Relaxed structures: Li5CuO4

Biaxial strain was applied to Li5CuO4 in the (100) plane. Positive strain is tensile. Indices refer to the conventional cell of the ordered crystal (C2/m). The atoms and the rest of the lattice relaxed, so that the only stress is the imposed one.

Li5CuO4 (C2/m), relaxed in PBEsol+U (SIESTA):
{"group": "C2/m", "cell": {"a": 4.67, "b": 9.155, "c": 4.664, "beta": 105.61}, "sites": [["Cu", "2d", 0, 0.5, 0.5], ["Li", "2a", 0, 0, 0], ["Li", "4g", 0, 0.2903, 0], ["Li", "4h", 0, 0.2041, 0.5], ["O", "8j", 0.2339, 0.3576, 0.7413]]}

Li5CuO4 (C2/m), -0.5% biaxial strain in the (100) plane, relaxed in HSE06 (our DFT code):
{"group": "C2/m", "cell": {"a": 4.62, "b": 9.1, "c": 4.567, "beta": 104.93}, "sites": [["Cu", "2d", 0, 0.5, 0.5], ["Li", "2a", 0, 0, 0], ["Li", "4g", 0, 0.2826, 0], ["Li", "4h", 0, 0.2082, 0.5], ["O", "8j", 0.2309, 0.3592, 0.7398]]}

Li5CuO4 (C2/m), -0.5% biaxial strain in the (100) plane, relaxed in PBEsol (our DFT code):
{"group": "C2/m", "cell": {"a": 4.641, "b": 9.049, "c": 4.595, "beta": 105.33}, "sites": [["Cu", "2d", 0, 0.5, 0.5], ["Li", "2a", 0, 0, 0], ["Li", "4g", 0, 0.2864, 0], ["Li", "4h", 0, 0.2048, 0.5], ["O", "8j", 0.2326, 0.3579, 0.741]]}

Li5CuO4 (C2/m), -0.5% biaxial strain in the (100) plane, relaxed in r2SCAN (our DFT code):
{"group": "C2/m", "cell": {"a": 4.629, "b": 9.078, "c": 4.581, "beta": 105.05}, "sites": [["Cu", "2d", 0, 0.5, 0.5], ["Li", "2a", 0, 0, 0], ["Li", "4g", 0, 0.2842, 0], ["Li", "4h", 0, 0.2063, 0.5], ["O", "8j", 0.2321, 0.3582, 0.7407]]}

Li5CuO4 (C2/m), -0.5% biaxial strain in the (100) plane, relaxed in PBEsol+U (SIESTA):
{"group": "C2/m", "cell": {"a": 4.688, "b": 9.109, "c": 4.64, "beta": 105.56}, "sites": [["Cu", "2d", 0, 0.5, 0.5], ["Li", "2a", 0, 0, 0], ["Li", "4g", 0, 0.2904, 0], ["Li", "4h", 0, 0.2036, 0.5], ["O", "8j", 0.2341, 0.3573, 0.7415]]}

Li5CuO4 (C2/m), -1% biaxial strain in the (100) plane, relaxed in HSE06 (our DFT code):
{"group": "C2/m", "cell": {"a": 4.637, "b": 9.054, "c": 4.544, "beta": 104.88}, "sites": [["Cu", "2d", 0, 0.5, 0.5], ["Li", "2a", 0, 0, 0], ["Li", "4g", 0, 0.2827, 0], ["Li", "4h", 0, 0.2077, 0.5], ["O", "8j", 0.2311, 0.3589, 0.74]]}

Li5CuO4 (C2/m), -1% biaxial strain in the (100) plane, relaxed in PBEsol (our DFT code):
{"group": "C2/m", "cell": {"a": 4.658, "b": 9.004, "c": 4.572, "beta": 105.26}, "sites": [["Cu", "2d", 0, 0.5, 0.5], ["Li", "2a", 0, 0, 0], ["Li", "4g", 0, 0.2865, 0], ["Li", "4h", 0, 0.2044, 0.5], ["O", "8j", 0.2327, 0.3576, 0.7413]]}

Li5CuO4 (C2/m), -1% biaxial strain in the (100) plane, relaxed in r2SCAN (our DFT code):
{"group": "C2/m", "cell": {"a": 4.646, "b": 9.033, "c": 4.558, "beta": 105.0}, "sites": [["Cu", "2d", 0, 0.5, 0.5], ["Li", "2a", 0, 0, 0], ["Li", "4g", 0, 0.2843, 0], ["Li", "4h", 0, 0.2059, 0.5], ["O", "8j", 0.2323, 0.358, 0.7409]]}

Li5CuO4 (C2/m), -1% biaxial strain in the (100) plane, relaxed in PBEsol+U (SIESTA):
{"group": "C2/m", "cell": {"a": 4.706, "b": 9.063, "c": 4.616, "beta": 105.49}, "sites": [["Cu", "2d", 0, 0.5, 0.5], ["Li", "2a", 0, 0, 0], ["Li", "4g", 0, 0.2905, 0], ["Li", "4h", 0, 0.2032, 0.5], ["O", "8j", 0.2342, 0.357, 0.7418]]}

Li5CuO4 (C2/m), -1.5% biaxial strain in the (100) plane, relaxed in HSE06 (our DFT code):
{"group": "C2/m", "cell": {"a": 4.653, "b": 9.008, "c": 4.521, "beta": 104.83}, "sites": [["Cu", "2d", 0, 0.5, 0.5], ["Li", "2a", 0, 0, 0], ["Li", "4g", 0, 0.2828, 0], ["Li", "4h", 0, 0.2072, 0.5], ["O", "8j", 0.2312, 0.3586, 0.7402]]}

Li5CuO4 (C2/m), -1.5% biaxial strain in the (100) plane, relaxed in PBEsol (our DFT code):
{"group": "C2/m", "cell": {"a": 4.676, "b": 8.958, "c": 4.549, "beta": 105.21}, "sites": [["Cu", "2d", 0, 0.5, 0.5], ["Li", "2a", 0, 0, 0], ["Li", "4g", 0, 0.2867, 0], ["Li", "4h", 0, 0.2039, 0.5], ["O", "8j", 0.2329, 0.3574, 0.7415]]}

Li5CuO4 (C2/m), -1.5% biaxial strain in the (100) plane, relaxed in r2SCAN (our DFT code):
{"group": "C2/m", "cell": {"a": 4.663, "b": 8.987, "c": 4.535, "beta": 104.94}, "sites": [["Cu", "2d", 0, 0.5, 0.5], ["Li", "2a", 0, 0, 0], ["Li", "4g", 0, 0.2845, 0], ["Li", "4h", 0, 0.2054, 0.5], ["O", "8j", 0.2325, 0.3577, 0.7412]]}

Li5CuO4 (C2/m), -1.5% biaxial strain in the (100) plane, relaxed in PBEsol+U (SIESTA):
{"group": "C2/m", "cell": {"a": 4.724, "b": 9.017, "c": 4.593, "beta": 105.44}, "sites": [["Cu", "2d", 0, 0.5, 0.5], ["Li", "2a", 0, 0, 0], ["Li", "4g", 0, 0.2906, 0], ["Li", "4h", 0, 0.2027, 0.5], ["O", "8j", 0.2343, 0.3567, 0.742]]}

Li5CuO4 (C2/m), -1.5% biaxial strain in the (100) plane, other dimensions held, relaxed in HSE06 (our DFT code):
{"group": "C2/m", "cell": {"a": 4.601, "b": 9.008, "c": 4.522, "beta": 104.81}, "sites": [["Cu", "2d", 0, 0.5, 0.5], ["Li", "2a", 0, 0, 0], ["Li", "4g", 0, 0.2829, 0], ["Li", "4h", 0, 0.2071, 0.5], ["O", "8j", 0.2319, 0.3587, 0.7406]]}

Li5CuO4 (C2/m), -1.5% biaxial strain in the (100) plane, other dimensions held, relaxed in PBEsol (our DFT code):
{"group": "C2/m", "cell": {"a": 4.619, "b": 8.958, "c": 4.549, "beta": 105.18}, "sites": [["Cu", "2d", 0, 0.5, 0.5], ["Li", "2a", 0, 0, 0], ["Li", "4g", 0, 0.2868, 0], ["Li", "4h", 0, 0.2038, 0.5], ["O", "8j", 0.2336, 0.3575, 0.7418]]}

Li5CuO4 (C2/m), -1.5% biaxial strain in the (100) plane, other dimensions held, relaxed in r2SCAN (our DFT code):
{"group": "C2/m", "cell": {"a": 4.609, "b": 8.987, "c": 4.535, "beta": 104.91}, "sites": [["Cu", "2d", 0, 0.5, 0.5], ["Li", "2a", 0, 0, 0], ["Li", "4g", 0, 0.2845, 0], ["Li", "4h", 0, 0.2053, 0.5], ["O", "8j", 0.233, 0.3578, 0.7415]]}

Li5CuO4 (C2/m), -1.5% biaxial strain in the (100) plane, other dimensions held, relaxed in PBEsol+U (SIESTA):
{"group": "C2/m", "cell": {"a": 4.665, "b": 9.017, "c": 4.593, "beta": 105.39}, "sites": [["Cu", "2d", 0, 0.5, 0.5], ["Li", "2a", 0, 0, 0], ["Li", "4g", 0, 0.2907, 0], ["Li", "4h", 0, 0.2027, 0.5], ["O", "8j", 0.2351, 0.3568, 0.7422]]}
